Relaxed point defects in Nb3Ni17Co3P6 (R3m)

Each is one defect in a periodic cell, named by the atoms that it adds and removes. Nearby atoms may have rearranged, and its site needn't be the most stable one. Unless it was free, the lattice is the bulk crystal's, which may come from another functional.

One interstitial Ni atom (Co3Nb3Ni18P6, net moment 4.7 μB), relaxed in r2SCAN with the lattice free:
30
Lattice="-3.9112 2.2581 6.3734 -3.9112 -2.2581 -6.3734 0 -4.5163 6.3734" pbc="T T T"
Nb -3.912 -2.279 -1.576
Ni -5.116 -0.032 -0.035
Ni -2.708 -0.032 -0.035
Ni -3.912 -2.279 0.84
P -3.912 -4.374 1.694
P -5.727 -1.232 1.694
P -2.098 -1.232 1.694
Ni -6.46 0.766 2.18
Ni -1.365 0.766 2.18
Co -5.839 -3.392 2.372
Co -1.986 -3.392 2.372
Co -3.912 -0.055 2.372
Ni -3.912 -2.279 3.253
Ni -3.912 -4.554 3.951
Ni -5.882 -1.142 3.951
Ni -1.943 -1.142 3.951
Ni -5.262 1.458 4.155
Ni -2.563 1.458 4.155
P -5.703 -3.313 4.626
P -2.121 -3.313 4.626
P -3.912 -0.211 4.626
Ni -3.912 -2.279 5.618
Ni -6.479 -2.187 6.338
Ni -1.345 -2.187 6.338
Ni -5.275 -0.102 6.338
Ni -2.549 -0.102 6.338
Nb -3.912 2.237 6.359
Nb -3.912 -2.279 8.037
Ni -3.912 0.662 8.553
Ni -3.912 -0.721 10.529
